Relaxed structures: I41/amd MoB(001) on F-43m BP(110)

3 cells of MoB(001) on 2 of BP(110), with [010] along [1-10]; the film is strained by +2.8% and −3.1% in the plane and +0.3% along its normal. The learned potential PET-MAD placed the film on the substrate, for up to three pairs of terminations. DFT then relaxed up to 6 Å on each side of the interface, with the rest of the substrate held and the rest of the film rigid, and the same atoms of each slab alone.

The interface (46 B, 18 Mo and 28 P atoms), relaxed in r2SCAN+rVV10:
92
Lattice="3.201 0 0 0 9.0539 0 0 0 48" pbc="T T F"
P 0.001 1.087 7.134
P 0.001 5.614 7.134
B 1.602 2.029 7.605
B 1.602 6.556 7.605
B 0 0.004 8.853
P 1.601 3.427 8.875
B 0 4.531 8.853
P 1.601 7.954 8.875
P 0.001 1.128 10.473
B 1.602 2.262 10.486
P 0.001 5.655 10.473
B 1.602 6.789 10.486
B 0 0 12.079
P 1.601 3.395 12.079
B 0 4.527 12.079
P 1.601 7.922 12.079
P 0 1.132 13.68
B 1.601 2.264 13.68
P 0 5.659 13.68
B 1.601 6.79 13.68
B 0 0 15.28
P 1.601 3.395 15.28
B 0 4.527 15.28
P 1.601 7.922 15.28
P 0 1.132 16.881
B 1.601 2.264 16.881
P 0 5.659 16.881
B 1.601 6.79 16.881
B 0 0 18.481
P 1.601 3.395 18.481
B 0 4.527 18.481
P 1.601 7.922 18.481
P 0 1.132 20.082
B 1.601 2.264 20.082
P 0 5.659 20.082
B 1.601 6.79 20.082
B 0 0 21.683
P 1.601 3.395 21.683
B 0 4.527 21.683
P 1.601 7.922 21.683
P 0.004 1.13 23.287
B 1.605 2.264 23.278
P 3.198 5.654 23.289
B 1.598 6.784 23.281
P 1.595 3.396 24.873
B 0.009 4.529 24.897
P 1.609 7.912 24.883
B 3.196 9.038 24.888
B 1.527 2.227 26.428
P 3.125 1.127 26.479
P 0.08 5.656 26.519
B 1.683 6.766 26.475
P 1.696 3.334 27.993
P 1.53 7.938 28.022
B 0.022 0.046 28.1
B 3.2 4.505 28.066
B 0.634 0.96 29.622
B 0.723 3.991 29.652
B 0.839 6.979 29.713
Mo 2.193 2.458 30.236
Mo 2.487 5.484 30.204
Mo 2.372 8.506 30.275
Mo 0.744 0.958 32.035
Mo 0.73 3.978 32.044
Mo 0.728 6.996 32.054
B 2.327 5.489 32.745
B 2.344 2.466 32.755
B 2.337 8.502 32.768
B 2.337 0.962 33.787
B 2.334 3.977 33.767
B 2.333 6.989 33.789
Mo 0.738 2.475 34.476
Mo 0.731 5.472 34.481
Mo 0.734 8.509 34.487
Mo 2.336 0.958 36.273
Mo 2.336 3.976 36.273
Mo 2.336 6.994 36.273
B 0.735 2.466 36.968
B 0.735 5.484 36.968
B 0.735 8.502 36.968
B 2.335 2.466 38.049
B 2.335 5.484 38.049
B 2.335 8.501 38.049
Mo 0.735 0.957 38.682
Mo 0.735 3.974 38.682
Mo 0.735 6.992 38.682
Mo 2.335 2.468 40.594
Mo 2.335 5.486 40.594
Mo 2.335 8.504 40.594
B 0.736 0.961 40.912
B 0.736 3.979 40.912
B 0.736 6.997 40.912

The strained slab of I41/amd MoB(001) alone (18 B and 18 Mo atoms), relaxed in r2SCAN+rVV10:
36
Lattice="3.201 0 0 0 9.0539 0 0 0 25.6" pbc="T T F"
B 0.743 0.922 7.218
B 0.743 3.94 7.218
B 0.743 6.958 7.218
Mo 2.343 2.431 7.631
Mo 2.343 5.449 7.631
Mo 2.343 8.467 7.631
Mo 0.743 0.921 9.488
Mo 0.743 3.939 9.488
Mo 0.743 6.957 9.487
B 2.343 2.43 10.153
B 2.343 5.449 10.153
B 2.343 8.466 10.153
B 2.343 0.922 11.202
B 2.343 3.94 11.203
B 2.343 6.957 11.202
Mo 0.743 2.43 11.908
Mo 0.743 5.449 11.908
Mo 0.743 8.466 11.908
Mo 2.343 0.922 13.688
Mo 2.343 3.94 13.688
Mo 2.343 6.958 13.688
B 0.742 2.43 14.383
B 0.742 5.448 14.383
B 0.742 8.466 14.383
B 2.342 2.429 15.464
B 2.342 5.447 15.464
B 2.342 8.465 15.464
Mo 0.743 0.92 16.097
Mo 0.743 3.938 16.097
Mo 0.743 6.956 16.097
Mo 2.343 2.431 18.009
Mo 2.343 5.449 18.009
Mo 2.343 8.467 18.009
B 0.743 0.925 18.327
B 0.743 3.943 18.327
B 0.743 6.961 18.327
